Relaxed point defects in InAg2GaTe4 (I-4)

Each is one defect in a periodic cell, named by the atoms that it adds and removes. Nearby atoms may have rearranged, and its site needn't be the most stable one. Unless it was free, the lattice is the bulk crystal's, which may come from another functional.

One Te vacancy (Ag12Ga6In6Te23, charge +2), relaxed in r2SCAN:
47
Lattice="3.2176 -9.6529 -6.2533 3.2176 9.6529 -6.2533 9.6529 -3.2176 6.2533" pbc="T T T"
Ag 6.477 -3.223 -9.375
Te 4.78 -4.891 -7.892
Te 8.176 -1.564 -7.899
Te 4.778 1.581 -7.914
Ag 6.094 -0.412 -6.645
Ag 6.395 -6.407 -6.233
In 9.678 -3.196 -6.175
Te 11.444 -1.674 -4.652
Te 4.911 4.786 -4.706
Te 4.88 -8.091 -4.643
Te 7.946 -4.765 -4.622
Te 14.423 -4.812 -4.617
Te 4.829 -1.619 -4.604
Ga 6.4 -9.642 -3.194
Ga 6.403 -3.17 -3.202
Ag 3.259 -6.429 -3.136
Ag 9.637 -6.406 -3.086
Ga 12.915 -3.249 -3.129
Ag 3.097 0.007 -3.14
Ag 9.583 6.48 -3.117
Ag 10.047 -0.398 -2.72
Ga 5.969 3.557 -2.727
Te 11.332 -11.227 -1.658
Te 8.09 -8.258 -1.671
Te 4.905 -4.737 -1.659
Te 11.3 -4.708 -1.623
Te 1.567 -1.732 -1.615
Te 7.919 -1.661 -1.64
Te 4.774 1.618 -1.591
Te 11.305 1.735 -1.613
Te 7.973 4.739 -1.613
In 7.009 -6.074 -0.465
Ag 9.778 -9.691 0.008
In 12.854 -6.426 -0.028
Ag 3.284 -3.191 -0.017
Ag 9.579 -3.203 -0.024
In 12.807 -0.043 0.002
Ag 9.634 3.228 0.028
In 12.871 6.4 -0.007
In 6.473 0.047 0.06
Te 11.22 -8.009 1.623
Te 11.119 -1.561 1.618
Te 4.744 -1.532 1.611
Te 8.132 -4.852 1.724
Te 8.134 1.604 1.666
Ga 9.709 -6.486 3.113
Ga 9.648 0.012 3.138

One Te vacancy (Ag12Ga6In6Te23, charge -2), relaxed in r2SCAN:
47
Lattice="3.2176 -9.6529 -6.2533 3.2176 9.6529 -6.2533 9.6529 -3.2176 6.2533" pbc="T T T"
Ag 6.561 -3.211 -9.416
Te 4.783 -4.842 -7.903
Te 8.202 -1.49 -7.88
Te 4.754 1.666 -7.905
Ag 6.151 -0.277 -6.581
In 9.721 -3.253 -6.272
Ag 6.378 6.382 -6.281
In 3.267 -9.612 -6.243
Ag 6.363 -6.41 -6.207
In 3.215 3.375 -6.205
In 9.102 2.571 -5.845
Te 11.415 -1.617 -4.682
Te 14.442 -4.751 -4.597
Te 7.966 -4.733 -4.627
Te 4.866 -1.613 -4.589
Te 5.003 4.688 -4.561
Te 4.902 -8.087 -4.537
Ga 6.851 2.686 -3.431
Ag 9.709 -6.425 -3.156
Ga 6.59 -9.61 -3.126
Ag 3.309 -6.26 -3.057
Ga 6.378 -3.256 -3.096
Ga 12.905 -3.17 -3.133
Ag 3.207 0.095 -3.046
Ag 9.944 -0.251 -2.83
Te 7.991 -8.009 -1.653
Te 7.905 -1.609 -1.651
Te 7.947 4.776 -1.719
Te 11.343 -11.164 -1.643
Te 11.299 -4.663 -1.64
Te 1.549 -1.675 -1.638
Te 4.836 1.767 -1.573
Te 11.282 1.809 -1.643
Te 4.999 -4.76 -1.487
Ag 9.671 -9.54 -0.106
In 12.848 -6.387 -0.015
Ag 9.537 -3.177 0.012
In 6.299 0.054 0.01
Ag 9.583 3.373 -0.017
Te 8.012 -5.007 1.462
Te 11.183 -7.949 1.628
Te 4.76 -1.631 1.637
Te 11.181 -1.533 1.59
Te 8.15 1.557 1.572
Ga 9.604 -6.314 3.032
Ag 6.562 -3.3 3.124
Ga 9.668 0.026 3.102

One Te vacancy (Ag12Ga6In6Te23, charge +1, atomic moments summing to 0.6 μB), relaxed in r2SCAN:
47
Lattice="3.2176 -9.6529 -6.2533 3.2176 9.6529 -6.2533 9.6529 -3.2176 6.2533" pbc="T T T"
Ag 6.443 -3.257 -9.397
Te 8.177 -1.617 -7.951
Te 4.787 1.604 -7.953
Te 4.773 -4.908 -7.879
Ag 6.124 -0.403 -6.73
Ag 6.409 -6.426 -6.216
In 9.652 -3.212 -6.183
Te 11.43 -1.694 -4.652
Te 4.818 -1.542 -4.672
Te 4.899 4.746 -4.706
Te 4.913 -8.124 -4.615
Te 14.42 -4.819 -4.644
Te 7.915 -4.735 -4.604
Ga 6.478 -9.663 -3.17
Ag 3.32 -6.395 -3.151
Ga 6.295 -3.126 -3.213
Ag 3.055 0.028 -3.156
Ga 12.924 -3.254 -3.138
Ag 9.54 -6.48 -2.999
Ag 9.614 6.535 -3.043
Ag 10.051 -0.377 -2.727
Ga 5.965 3.566 -2.703
Te 4.936 -4.722 -1.654
Te 7.913 -1.65 -1.664
Te 11.35 -11.198 -1.581
Te 11.302 -4.707 -1.632
Te 1.607 -1.742 -1.584
Te 4.776 1.604 -1.594
Te 11.345 1.721 -1.587
Te 7.978 4.737 -1.602
Te 7.972 -8.325 -1.522
In 7.593 -5.561 -0.963
In 12.84 -6.426 -0.026
Ag 9.405 -3.351 0.028
Ag 3.298 -3.246 -0.013
In 12.791 -0.101 0.015
In 0.042 -0.041 0
Ag 9.622 3.18 0.033
Ag 9.777 -9.667 0.069
In 6.468 0.021 0.073
Te 4.76 -1.584 1.603
Te 11.033 -1.606 1.58
Te 11.22 -7.975 1.658
Te 8.094 1.606 1.701
Te 7.96 -4.977 1.832
Ga 9.695 -6.418 3.123
Ga 9.632 0.001 3.148

One Ga vacancy (Ag12Ga5In6Te24, charge -3), relaxed in r2SCAN:
47
Lattice="3.2176 -9.6529 -6.2533 3.2176 9.6529 -6.2533 9.6529 -3.2176 6.2533" pbc="T T T"
Ag 6.523 -3.243 -9.496
Ga 9.659 -0.059 -9.385
Ag 6.445 3.212 -9.296
Te 4.799 -4.913 -7.895
Te 8.096 -1.526 -7.852
Te 4.76 1.549 -7.781
Ag 6.525 -6.574 -6.341
In 9.798 -3.269 -6.334
In 3.26 -3.223 -6.253
Ag 12.857 0 -6.253
In 9.602 3.046 -6.211
In 3.242 3.419 -6.193
Ag 6.267 6.361 -6.161
In 3.23 9.643 -6.245
Ag 6.587 0.077 -6.145
Te 7.959 -4.754 -4.689
Te 4.916 -8.096 -4.609
Te 14.384 -4.761 -4.609
Te 4.916 -1.646 -4.613
Te 11.33 -1.638 -4.584
Te 7.873 1.846 -4.505
Te 4.963 4.634 -4.49
Ag 9.519 0.052 -3.26
Ag 9.698 -6.413 -3.215
Ga 6.443 -3.249 -3.122
Ga 12.907 -3.156 -3.1
Ga 12.816 3.226 -3.136
Ag 3.264 0.072 -3.006
Ag 9.628 6.316 -2.98
Te 5.025 1.751 -1.757
Te 7.826 4.656 -1.762
Te 8.03 -8.126 -1.703
Te 1.552 -1.697 -1.65
Te 11.239 1.701 -1.67
Te 11.32 -11.192 -1.638
Te 4.898 -4.737 -1.566
Te 11.332 -4.74 -1.633
Te 7.962 -1.681 -1.62
In 6.254 0.023 -0.064
Ag 9.568 3.364 -0.088
Ag 9.645 -3.191 0
Te 8.13 1.517 1.546
Te 11.19 -7.988 1.642
Te 8.108 -4.895 1.579
Te 11.204 -1.534 1.609
Te 4.746 -1.638 1.653
Ga 9.654 0.007 3.091

One Ga vacancy (Ag12Ga5In6Te24, charge -2, atomic moments summing to 0.7 μB), relaxed in r2SCAN:
47
Lattice="3.2176 -9.6529 -6.2533 3.2176 9.6529 -6.2533 9.6529 -3.2176 6.2533" pbc="T T T"
In 6.446 0.003 -12.49
Ag 6.506 -3.232 -9.443
Ga 9.66 -0.039 -9.376
Ag 6.447 3.215 -9.312
Te 4.802 -4.92 -7.887
Te 8.11 -1.536 -7.847
Te 4.766 1.537 -7.811
Ag 6.53 -6.589 -6.358
In 9.799 -3.276 -6.303
In 3.257 -3.216 -6.249
Ag 6.556 0.056 -6.175
In 9.597 3.081 -6.213
In 3.255 3.361 -6.19
Ag 6.298 6.377 -6.187
Te 7.955 -4.768 -4.692
Te 4.922 -8.088 -4.61
Te 14.384 -4.774 -4.619
Te 4.911 -1.64 -4.605
Te 11.335 -1.62 -4.587
Te 7.845 1.82 -4.528
Te 4.99 4.665 -4.505
Ag 9.69 -6.425 -3.217
Ag 9.529 0.051 -3.217
Ga 6.449 -3.247 -3.129
Ga 12.887 -3.176 -3.1
Ga 12.829 3.216 -3.134
Ag 3.25 0.066 -2.996
Ag 9.63 6.321 -2.991
Te 5.033 1.752 -1.782
Te 7.824 4.674 -1.765
Te 8.024 -8.117 -1.68
Te 11.252 1.7 -1.65
Te 11.322 -11.194 -1.645
Te 4.892 -4.731 -1.578
Te 11.318 -4.747 -1.635
Te 1.546 -1.695 -1.638
Te 7.958 -1.667 -1.619
In 6.249 0.036 -0.052
Ag 9.565 3.36 -0.102
Ag 9.651 -9.655 -0.012
Ag 9.642 -3.191 -0.005
Te 8.134 1.525 1.542
Te 11.191 -7.992 1.635
Te 8.109 -4.891 1.589
Te 11.2 -1.546 1.615
Te 4.745 -1.628 1.665
Ga 9.653 0.012 3.097

One In vacancy (Ag12Ga6In5Te24, charge -3), relaxed in r2SCAN:
47
Lattice="3.2176 -9.6529 -6.2533 3.2176 9.6529 -6.2533 9.6529 -3.2176 6.2533" pbc="T T T"
Ag 6.278 -3.099 -9.507
Te 4.786 -4.896 -7.938
Te 8.1 -1.529 -7.941
Te 4.752 1.537 -7.938
In 3.221 -3.279 -6.254
In 9.658 -3.181 -6.28
Ag 6.416 -0.003 -6.302
Ag 6.299 -6.498 -6.154
Te 4.782 -8.358 -4.837
Te 14.531 -4.514 -4.805
Te 7.951 -4.779 -4.654
Te 4.886 -1.66 -4.611
Te 11.349 -1.679 -4.609
Te 7.953 1.672 -4.642
Te 4.896 4.799 -4.642
Ag 3.397 -6.568 -3.265
Ga 6.382 -9.535 -3.227
Ga 12.92 -3.363 -3.193
Ag 9.653 -6.449 -3.115
Ga 6.425 -3.236 -3.128
Ag 9.675 0.009 -3.121
Ga 6.407 3.235 -3.127
Ag 3.103 -0.154 -2.985
Te 8.003 -8.154 -1.605
Te 4.865 -4.775 -1.633
Te 11.293 -4.753 -1.58
Te 7.979 -1.687 -1.617
Te 4.83 1.695 -1.631
Te 11.332 1.708 -1.636
Te 8.012 4.749 -1.635
Te 11.577 -11.303 -1.458
Te 1.326 -1.58 -1.436
Ag 9.734 -9.793 -0.122
Ag 3.161 -3.12 -0.107
In 6.496 -6.412 0.015
In 6.394 0.014 0.023
In 12.853 -0.027 -0.007
Ag 9.628 -3.211 0.082
Ag 9.782 3.325 0.09
Te 11.195 -8.071 1.616
Te 8.14 1.597 1.575
Te 8.133 -4.903 1.725
Te 4.754 -1.575 1.658
Te 11.182 -1.532 1.684
Ga 9.835 -6.419 3.202
Ga 9.511 -0.033 3.191
Ag 6.544 -3.055 3.269

One interstitial Te atom (Ag12Ga6In6Te25, charge -2), loosely relaxed in r2SCAN:
49
Lattice="3.2176 -9.6529 -6.2533 3.2176 9.6529 -6.2533 9.6529 -3.2176 6.2533" pbc="T T T"
Ag 6.441 -3.181 -9.509
Te 4.676 1.751 -8.182
Te 8.081 -1.465 -8.002
Te 4.729 -4.792 -7.939
Ag 6.391 0.256 -6.613
Ag 6.38 -6.328 -6.344
In 9.649 -3.13 -6.333
In 9.493 3.271 -6.276
Ag 12.768 0.071 -6.208
In 4.001 1.939 -5.265
Te 5.183 -1.741 -4.857
Te 4.914 -8.053 -4.753
Te 4.872 4.812 -4.761
Te 14.312 -4.772 -4.726
Te 7.979 -4.74 -4.7
Te 7.827 1.716 -4.673
Te 11.227 -1.595 -4.616
Te 11.139 -7.734 -4.519
Ag 3.229 -6.326 -3.369
Ga 6.429 -9.577 -3.213
Ga 6.504 -3.203 -3.159
Ga 12.899 -3.156 -3.24
Ag 3.971 0.029 -3.249
Ga 12.537 3.209 -3.161
Ga 6.447 3.471 -3.191
Ag 9.526 0.145 -3.101
Ag 9.47 -6.228 -2.948
Te 4.823 -4.69 -1.759
Te 8.065 4.882 -1.668
Te 11.205 -11.025 -1.619
Te 7.889 -8.059 -1.608
Te 11.349 -4.612 -1.649
Te 8.003 -1.683 -1.61
Te 11.328 1.592 -1.621
Te 5.036 1.88 -1.557
Te 1.32 -1.903 -1.5
Ag 9.625 3.159 -0.151
In 12.774 -12.811 -0.051
In 12.833 -6.358 -0.012
Ag 3.339 -3.214 0.046
In 6.583 0.161 0.015
Ag 9.901 -3.111 0.11
Te 10.747 -0.528 0.98
Te 8.015 -4.8 1.451
Te 4.793 -1.414 1.543
Te 11.079 -7.833 1.581
Te 10.954 -2.886 2.809
Ag 6.468 -3.11 3.033
Ga 9.47 0.236 3.095

One interstitial Te atom (Ag12Ga6In6Te25, charge -1, atomic moments summing to 0.6 μB), loosely relaxed in r2SCAN:
49
Lattice="3.2176 -9.6529 -6.2533 3.2176 9.6529 -6.2533 9.6529 -3.2176 6.2533" pbc="T T T"
Ag 6.421 -3.159 -9.443
Te 4.723 1.666 -8.069
Te 8.082 -1.461 -7.953
Te 4.737 -4.826 -7.932
Ag 6.425 0.232 -6.446
Ag 6.37 -6.389 -6.329
In 15.989 -3.17 -6.289
In 9.659 -3.126 -6.296
Ag 12.802 0.02 -6.25
In 9.522 3.245 -6.298
In 3.766 2.274 -5.421
Te 5.164 -1.779 -4.873
Te 4.862 -8.05 -4.708
Te 14.315 -4.769 -4.693
Te 7.955 -4.745 -4.714
Te 4.912 4.826 -4.66
Te 11.101 -7.753 -4.551
Te 11.264 -1.585 -4.593
Te 7.893 1.732 -4.616
Ag 4.109 0.279 -3.533
Ag 3.178 -6.308 -3.308
Ga 6.401 -9.589 -3.201
Ga 6.494 -3.212 -3.16
Ga 12.864 -3.178 -3.195
Ga 12.552 3.227 -3.187
Ga 6.54 3.468 -3.123
Ag 9.44 -6.244 -2.978
Ag 9.595 0.142 -3.045
Te 11.246 -11.068 -1.673
Te 4.833 -4.71 -1.747
Te 11.331 -4.671 -1.655
Te 7.906 -8.094 -1.618
Te 1.35 -1.844 -1.565
Te 7.997 -1.699 -1.634
Te 11.409 1.62 -1.589
Te 5.062 1.895 -1.576
Te 8.116 4.915 -1.623
Ag 9.644 3.133 -0.128
In 12.818 -6.398 -0.015
Ag 3.284 -3.222 -0.024
In 6.544 0.107 0.001
Ag 9.87 -3.194 0.102
Te 10.614 -0.541 0.905
Te 7.988 -4.797 1.468
Te 4.723 -1.438 1.522
Te 11.059 -7.864 1.573
Te 11.066 -2.911 2.738
Ag 6.432 -3.079 3.002
Ga 9.459 0.269 3.099

One interstitial Ag atom (Ag13Ga6In6Te24, charge +1), relaxed in r2SCAN:
49
Lattice="3.2176 -9.6529 -6.2533 3.2176 9.6529 -6.2533 9.6529 -3.2176 6.2533" pbc="T T T"
In 6.44 -0.02 -12.465
Ag 6.406 -3.205 -9.391
Te 8.041 -1.466 -7.934
Te 4.757 1.54 -7.9
Te 4.847 -4.903 -7.814
In 9.624 -3.06 -6.269
Ag 6.412 0.04 -6.262
Ag 6.594 -6.454 -6.245
In 3.207 -3.233 -6.229
Ag 6.411 6.417 -6.233
Ag 9.672 -6.443 -6.135
Te 4.947 -8.074 -4.66
Te 7.991 1.644 -4.65
Te 14.353 -4.797 -4.641
Te 7.952 -4.644 -4.595
Te 4.913 -1.645 -4.634
Te 11.368 -1.629 -4.613
Te 4.86 4.772 -4.632
Ag 3.231 -6.466 -3.151
Ag 9.682 -6.43 -3.222
Ag 3.12 -0.104 -3.181
Ga 6.43 3.206 -3.231
Ga 6.439 -9.619 -3.138
Ga 12.865 -3.235 -3.123
Ag 9.677 0.011 -3.112
Ga 12.855 3.201 -3.109
Ga 6.339 -3.174 -3.035
Te 8.022 -8.097 -1.669
Te 4.92 1.587 -1.695
Te 7.952 4.841 -1.714
Te 11.334 -11.158 -1.554
Te 4.833 -4.771 -1.605
Te 11.314 -4.775 -1.636
Te 1.533 -1.716 -1.594
Te 8.043 -1.727 -1.639
Te 11.258 1.728 -1.597
Ag 9.634 -9.6 0.007
In 6.463 -6.437 -0.019
Ag 9.676 -3.258 0.012
In 6.473 -0.137 0.031
In 12.841 0.007 -0.033
Ag 9.503 3.246 0.004
Te 8.132 -4.892 1.635
Te 11.191 -1.571 1.626
Te 11.176 -7.997 1.658
Te 4.716 -1.592 1.655
Te 8.179 1.424 1.684
Ag 6.569 -3.123 3.072
Ga 9.778 -0.068 3.256

Te in place of one Ag atom (Ag11Ga6In6Te25, charge +3), relaxed in r2SCAN:
48
Lattice="3.2176 -9.6529 -6.2533 3.2176 9.6529 -6.2533 9.6529 -3.2176 6.2533" pbc="T T T"
Ag 6.451 -3.253 -9.375
Ga 9.75 -0.099 -9.243
Te 4.809 -4.939 -7.899
Te 8.07 -1.557 -7.882
Te 4.658 1.403 -7.825
Ag 6.471 -6.405 -6.258
In 9.657 -3.253 -6.297
In 3.329 -3.174 -6.348
Ag 12.844 -0.044 -6.264
Ag 6.489 -0.008 -6.25
In 9.685 3.123 -6.152
Ag 6.387 6.449 -6.218
Te 5.063 -8.239 -4.689
Te 11.303 -1.665 -4.652
Te 7.996 -4.794 -4.622
Te 14.413 -4.835 -4.642
Te 4.89 -1.608 -4.633
Te 7.933 1.63 -4.589
Te 4.922 4.771 -4.617
Ga 12.799 -3.3 -3.279
Ga 6.517 -3.135 -3.26
Te 3.237 -6.444 -3.161
Ag 9.704 -6.41 -3.107
Ag 3.211 0.036 -3.118
Ag 9.632 -0.04 -3.122
Ga 6.417 3.206 -3.11
Ag 9.647 6.455 -3.095
Ga 12.784 3.285 -3.009
Te 8.001 4.735 -1.663
Te 11.314 -11.15 -1.646
Te 8.032 -8.094 -1.616
Te 11.318 -4.695 -1.6
Te 4.977 -4.634 -1.562
Te 1.585 -1.675 -1.631
Te 7.975 -1.708 -1.6
Te 4.859 1.682 -1.621
Te 11.255 1.673 -1.627
In 12.787 6.389 -0.064
Ag 9.629 -3.206 0.02
In 6.445 0.037 0.011
Ag 9.615 3.221 -0.012
In 12.813 0.08 0.06
Te 11.04 -7.834 1.526
Te 8.123 -4.855 1.645
Te 4.744 -1.56 1.619
Te 11.176 -1.571 1.624
Te 8.128 1.581 1.641
Ga 9.662 0.01 3.094

Te in place of one Ag atom (Ag11Ga6In6Te25, charge +1), loosely relaxed in r2SCAN:
48
Lattice="3.2176 -9.6529 -6.2533 3.2176 9.6529 -6.2533 9.6529 -3.2176 6.2533" pbc="T T T"
Te 5.836 2.695 -9.854
Ag 6.453 -3.277 -9.384
Ga 9.75 -0.09 -9.29
Te 8.101 -1.577 -7.892
Te 4.801 -4.916 -7.843
Te 4.568 1.307 -7.772
In 9.655 -3.263 -6.255
Ag 12.804 -0.118 -6.29
Ag 6.496 -6.376 -6.204
In 3.322 -3.169 -6.226
Ag 6.558 -0.018 -6.227
In 3.192 3.349 -6.182
Te 5.068 -8.253 -4.675
Te 7.99 1.733 -4.658
Te 14.398 -4.819 -4.603
Te 7.998 -4.746 -4.565
Te 11.304 -1.688 -4.608
Te 4.968 -1.604 -4.581
Te 4.988 4.825 -4.648
Ga 12.714 -3.375 -3.18
Ag 9.674 0.08 -3.179
Ag 9.615 -6.486 -3.098
Ga 6.535 -3.133 -3.055
Ag 3.25 0.036 -3.098
Ga 6.447 3.227 -3.121
Te 4.957 -4.721 -1.756
Te 11.353 -11.178 -1.609
Te 7.978 -8.133 -1.58
Te 11.24 -4.816 -1.561
Te 1.614 -1.681 -1.607
Te 8.087 -1.578 -1.617
Te 4.893 1.724 -1.599
Te 11.313 1.727 -1.641
Te 8.019 4.749 -1.633
Ag 3.356 -3.258 -0.08
In 6.443 -6.319 -0.026
Ag 9.665 -3.149 0.02
In 6.476 0.037 0.022
Ag 9.638 3.213 0.006
In 12.851 6.383 -0.001
Te 10.92 -7.78 1.459
Te 8.113 -4.773 1.648
Te 4.782 -1.569 1.609
Te 11.217 -1.524 1.651
Te 8.142 1.583 1.671
Ga 9.665 0.016 3.145
Ga 9.604 -6.29 3.199
Ag 6.434 -3.167 3.157

Te in place of one In atom (Ag12Ga6In5Te25, charge +1), relaxed in r2SCAN:
48
Lattice="3.2176 -9.6529 -6.2533 3.2176 9.6529 -6.2533 9.6529 -3.2176 6.2533" pbc="T T T"
Ag 6.479 -3.26 -9.336
Ga 9.692 -0.033 -9.338
Ag 6.429 3.213 -9.346
Te 4.767 -4.908 -7.874
Te 8.086 -1.517 -7.87
Te 4.772 1.51 -7.887
Ag 6.469 -6.407 -6.261
In 9.651 -3.222 -6.26
In 3.224 3.207 -6.264
Ag 6.429 0.01 -6.246
Ag 12.853 0.01 -6.235
In 9.643 3.208 -6.231
Ag 6.454 6.399 -6.249
Te 4.985 -8.026 -4.556
Te 7.972 -4.775 -4.615
Te 4.921 -1.671 -4.632
Te 11.336 -1.663 -4.626
Te 7.96 1.645 -4.616
Te 4.91 4.764 -4.633
Te 14.314 -4.891 -4.505
Ag 3.267 0.016 -3.16
Ga 12.84 3.157 -3.172
Ag 9.603 6.431 -3.159
Ag 9.65 -6.424 -3.1
Ga 6.439 -3.224 -3.129
Ga 12.816 -3.214 -3.09
Ag 9.657 -0.005 -3.115
Ga 6.436 3.208 -3.139
Te 11.211 -11.071 -1.765
Te 1.663 -1.778 -1.738
Te 7.997 -8.11 -1.618
Te 4.888 -4.764 -1.633
Te 11.272 -4.739 -1.594
Te 7.994 -1.694 -1.632
Te 4.875 1.698 -1.633
Te 11.303 1.684 -1.619
Te 7.981 4.749 -1.646
In 12.867 -6.423 -0.006
Ag 9.619 -3.205 0.025
In 6.445 0.007 -0.022
Ag 9.62 3.223 -0.018
Te 11.209 -8.017 1.618
Te 8.121 -4.882 1.641
Te 11.18 -1.561 1.622
Te 4.735 -1.546 1.6
Te 8.101 1.591 1.62
Ga 9.678 0.05 3.061
Te 9.647 -3.235 6.217

Ag in place of one Te atom (Ag13Ga6In6Te23, charge -1), relaxed in r2SCAN:
48
Lattice="3.2176 -9.6529 -6.2533 3.2176 9.6529 -6.2533 9.6529 -3.2176 6.2533" pbc="T T T"
Ag 6.529 -3.161 -9.386
Te 4.757 -4.828 -7.909
Te 8.195 -1.461 -7.854
Te 4.777 1.671 -7.874
Ag 6.298 -0.112 -6.416
In 9.719 -3.242 -6.276
Ag 6.388 6.308 -6.267
In 9.599 2.7 -6.182
Ag 6.233 -6.304 -6.092
Te 11.398 -1.616 -4.675
Te 7.967 -4.706 -4.624
Te 14.418 -4.747 -4.606
Te 4.899 -1.606 -4.587
Ag 7.917 1.441 -4.559
Te 4.858 -8.119 -4.511
Te 4.934 4.694 -4.525
Ag 9.812 -6.326 -3.261
Ga 6.569 -9.653 -3.164
Ag 3.274 -6.263 -3.064
Ga 6.407 -3.225 -3.087
Ga 12.928 -3.141 -3.119
Ag 3.197 0.048 -3.077
Ga 6.405 2.765 -3.123
Ag 9.728 6.305 -3.126
Ag 9.82 -0.085 -3.013
Te 8.195 -8.1 -1.837
Te 11.341 -11.227 -1.655
Te 7.922 -1.549 -1.686
Te 11.291 1.802 -1.67
Te 7.881 4.703 -1.722
Te 11.315 -4.627 -1.641
Te 1.576 -1.726 -1.624
Te 5.025 -4.797 -1.512
Te 4.631 1.717 -1.388
Ag 9.702 -9.611 -0.073
In 12.856 -6.353 -0.021
Ag 9.557 -3.117 -0.041
In 0.055 -0.004 0.001
In 6.319 0.032 0.045
In 12.838 0.128 0.038
Ag 9.607 3.365 -0.047
Te 8.087 -4.949 1.465
Te 8.188 1.544 1.547
Te 11.196 -7.947 1.601
Te 4.752 -1.678 1.621
Te 11.178 -1.544 1.605
Ga 9.637 -6.341 3.035
Ga 9.656 0.003 3.117

Ag in place of one Ga atom (Ag13Ga5In6Te24, charge -2), relaxed in r2SCAN:
48
Lattice="3.2176 -9.6529 -6.2533 3.2176 9.6529 -6.2533 9.6529 -3.2176 6.2533" pbc="T T T"
In 6.444 -0.002 -12.497
Ag 6.45 -3.237 -9.407
Ga 9.669 -0.054 -9.383
Ag 6.423 3.229 -9.315
Te 4.785 -4.904 -7.871
Te 8.133 -1.58 -7.886
Te 4.751 1.544 -7.829
In 3.22 -3.217 -6.253
In 9.769 -3.234 -6.269
Ag 6.472 -0.04 -6.292
In 9.642 3.104 -6.275
Ag 6.362 6.456 -6.293
Ag 6.412 -6.472 -6.204
Te 7.973 -4.747 -4.657
Te 7.997 1.591 -4.709
Te 4.858 4.833 -4.68
Te 4.88 -8.117 -4.563
Te 14.42 -4.743 -4.572
Te 4.907 -1.659 -4.63
Te 11.363 -1.627 -4.588
Ag 9.707 -6.411 -3.192
Ag 9.606 -0.013 -3.17
Ga 6.443 -3.229 -3.13
Ga 12.889 -3.175 -3.116
Ag 3.224 0.002 -3.106
Ag 6.44 3.204 -3.113
Ga 12.802 3.216 -3.148
Ag 9.695 6.427 -3.051
Te 8.046 -8.128 -1.716
Te 1.504 -1.672 -1.69
Te 11.234 1.698 -1.67
Te 11.345 -11.154 -1.618
Te 4.898 -4.738 -1.608
Te 11.32 -4.728 -1.632
Te 7.966 -1.679 -1.618
Te 4.794 1.638 -1.562
Te 8.079 4.776 -1.567
Ag 9.645 -9.638 -0.006
Ag 9.64 -3.2 0.004
In 6.328 -0.005 -0.007
In 12.862 0.119 0
Ag 9.685 3.26 0.051
Te 11.175 -7.986 1.64
Te 8.094 -4.89 1.581
Te 4.743 -1.638 1.65
Te 11.199 -1.541 1.605
Te 8.14 1.52 1.59
Ga 9.676 0.006 3.107

Ag in place of one Ga atom (Ag13Ga5In6Te24, charge -1, atomic moments summing to 0.7 μB), relaxed in r2SCAN:
48
Lattice="3.2176 -9.6529 -6.2533 3.2176 9.6529 -6.2533 9.6529 -3.2176 6.2533" pbc="T T T"
In 6.447 0.002 -12.489
Ag 6.458 -3.241 -9.402
Ga 9.67 -0.044 -9.376
Ag 6.422 3.231 -9.324
Te 4.792 -4.903 -7.872
Te 8.139 -1.59 -7.884
Te 4.759 1.541 -7.84
Ag 6.464 -0.054 -6.308
In 9.653 3.132 -6.285
Ag 6.406 -6.481 -6.214
In 3.222 -3.213 -6.247
In 9.755 -3.238 -6.231
Te 7.963 -4.763 -4.651
Te 7.97 1.606 -4.734
Te 4.892 4.827 -4.691
Te 4.885 -8.113 -4.561
Te 14.413 -4.755 -4.579
Te 4.909 -1.65 -4.627
Te 11.365 -1.615 -4.587
Ag 9.703 -6.419 -3.193
Ag 9.592 0.002 -3.175
Ga 6.445 -3.224 -3.132
Ga 12.875 -3.186 -3.096
Ag 3.217 -0.002 -3.11
Ag 6.446 3.205 -3.091
Ga 12.813 3.211 -3.149
Ag 9.697 6.43 -3.066
Te 8.046 -8.127 -1.703
Te 1.508 -1.675 -1.681
Te 11.236 1.697 -1.666
Te 11.344 -11.162 -1.619
Te 4.894 -4.733 -1.618
Te 11.308 -4.739 -1.628
Te 7.966 -1.666 -1.622
Te 4.795 1.629 -1.569
Te 8.077 4.8 -1.569
Ag 3.158 -3.191 -0.056
Ag 9.652 -9.641 -0.014
Ag 9.635 -3.198 -0.004
In 6.336 -0.003 0.011
In 12.857 0.089 0.006
Ag 9.681 3.258 0.037
Te 11.178 -7.991 1.636
Te 8.098 -4.884 1.588
Te 11.191 -1.549 1.609
Te 8.144 1.526 1.592
Te 4.74 -1.635 1.654
Ga 9.675 0.005 3.118

Ag in place of one In atom (Ag13Ga6In5Te24, charge -2), relaxed in r2SCAN:
48
Lattice="3.2176 -9.6529 -6.2533 3.2176 9.6529 -6.2533 9.6529 -3.2176 6.2533" pbc="T T T"
Ag 6.361 -3.191 -9.391
Te 4.764 -4.939 -7.892
Te 8.106 -1.529 -7.918
Te 4.753 1.521 -7.902
Ag 3.217 -9.638 -6.251
In 3.218 -3.265 -6.255
In 9.673 -3.183 -6.269
Ag 6.441 -0.001 -6.285
Ag 6.364 6.442 -6.29
Ag 6.425 -6.453 -6.207
Te 4.886 -8.122 -4.663
Te 14.419 -4.735 -4.659
Te 7.989 -4.763 -4.634
Te 4.923 -1.676 -4.646
Te 11.363 -1.671 -4.608
Te 7.967 1.665 -4.64
Te 4.885 4.768 -4.62
Ga 6.402 -9.57 -3.175
Ga 12.89 -3.32 -3.152
Ag 3.286 -6.478 -3.127
Ag 9.664 -6.446 -3.108
Ga 6.441 -3.226 -3.133
Ag 3.194 -0.067 -3.111
Ag 9.677 0.008 -3.12
Ga 6.425 3.212 -3.132
Te 7.996 4.754 -1.652
Te 11.338 -11.217 -1.619
Te 8.007 -8.137 -1.611
Te 11.288 -4.752 -1.577
Te 4.888 -4.732 -1.611
Te 1.517 -1.659 -1.601
Te 7.988 -1.678 -1.628
Te 4.855 1.684 -1.644
Te 11.326 1.715 -1.636
Ag 9.692 -9.694 -0.042
In 6.474 -6.424 -0.007
Ag 9.625 -3.208 0.046
In 6.4 -0.003 0.015
In 12.846 -0.016 -0.011
Ag 9.675 3.265 0.021
Te 11.197 -8.046 1.627
Te 4.699 -1.556 1.616
Te 8.113 1.576 1.589
Te 8.13 -4.904 1.671
Te 11.17 -1.542 1.656
Ag 6.448 -3.156 3.125
Ga 9.763 -6.425 3.154
Ga 9.552 -0.025 3.156
